Relaxed crystal structures

LiCoGa2 (Fm-3m), relaxed in r2SCAN+rVV10:
{"group": "Fm-3m", "cell": {"a": 5.794}, "sites": [["Co", "4a", 0, 0, 0], ["Li", "4b", 0.5, 0.5, 0.5], ["Ga", "8c", 0.25, 0.25, 0.25]]}

NbGaSi (Fdd2), relaxed in r2SCAN+rVV10:
{"group": "Fdd2", "cell": {"a": 4.984, "b": 8.79, "c": 8.447}, "sites": [["Nb", "8a", 0, 0, 0], ["Ga", "8a", 0, 0, 0.3395], ["Si", "8a", 0, 0, 0.6671]]}

NbGaGe (Fdd2), relaxed in r2SCAN+rVV10:
{"group": "Fdd2", "cell": {"a": 5.072, "b": 8.886, "c": 8.587}, "sites": [["Nb", "8a", 0, 0, 0], ["Ga", "8a", 0, 0, 0.3359], ["Ge", "8a", 0, 0, 0.667]]}

VGaGe (Fdd2), relaxed in r2SCAN+rVV10:
{"group": "Fdd2", "cell": {"a": 4.886, "b": 8.585, "c": 8.31}, "sites": [["V", "8a", 0, 0, 0], ["Ga", "8a", 0, 0, 0.3296], ["Ge", "8a", 0, 0, 0.6737]]}

NbGaGe (P3212), relaxed in r2SCAN+rVV10:
{"group": "P3_212", "cell": {"a": 4.971, "c": 6.809}, "sites": [["Nb", "3a", 0.512, 0.488, "2/3"], ["Ga", "3a", 0.1727, 0.8273, "2/3"], ["Ge", "3a", 0.8402, 0.1598, "2/3"]]}

NbGaSi (Cmcm), relaxed in r2SCAN:
{"group": "Cmcm", "cell": {"a": 3.603, "b": 14.101, "c": 3.638}, "sites": [["Nb", "4c", 0, 0.0964, 0.25], ["Ga", "4c", 0, 0.7497, 0.25], ["Si", "4c", 0, 0.4423, 0.25]]}

MoGa2 (Fddd), relaxed in r2SCAN+rVV10:
{"group": "Fddd", "origin": 1, "cell": {"a": 4.945, "b": 8.763, "c": 8.306}, "sites": [["Mo", "8a", 0, 0, 0], ["Ga", "16g", 0, 0, 0.3332]]}

MoGa2 (Cmcm), relaxed in r2SCAN+rVV10:
{"group": "Cmcm", "cell": {"a": 3.615, "b": 13.645, "c": 3.636}, "sites": [["Mo", "4c", 0, 0.0996, 0.25], ["Ga", "4c", 0, 0.4343, 0.25], ["Ga", "4c", 0, 0.7481, 0.25]]}

MoGaAl (Cmcm), relaxed in r2SCAN+rVV10:
{"group": "Cmcm", "cell": {"a": 3.616, "b": 13.441, "c": 3.677}, "sites": [["Mo", "4c", 0, 0.0973, 0.25], ["Al", "4c", 0, 0.4329, 0.25], ["Ga", "4c", 0, 0.7484, 0.25]]}

MoGaAl (P3212), relaxed in r2SCAN+rVV10:
{"group": "P3_212", "cell": {"a": 4.825, "c": 6.67}, "sites": [["Mo", "3a", 0.5308, 0.4692, "2/3"], ["Al", "3a", 0.1968, 0.8032, "2/3"], ["Ga", "3a", 0.8601, 0.1399, "2/3"]]}

MoGaAl (Amm2), relaxed in r2SCAN+rVV10:
{"group": "Amm2", "cell": {"a": 3.649, "b": 3.645, "c": 13.44}, "sites": [["Mo", "2a", 0, 0, 0], ["Mo", "2b", 0.5, 0, 0.1955], ["Ga", "2a", 0, 0, 0.3504], ["Ga", "2a", 0, 0, 0.663], ["Al", "2b", 0.5, 0, 0.5281], ["Al", "2b", 0.5, 0, 0.8458]]}
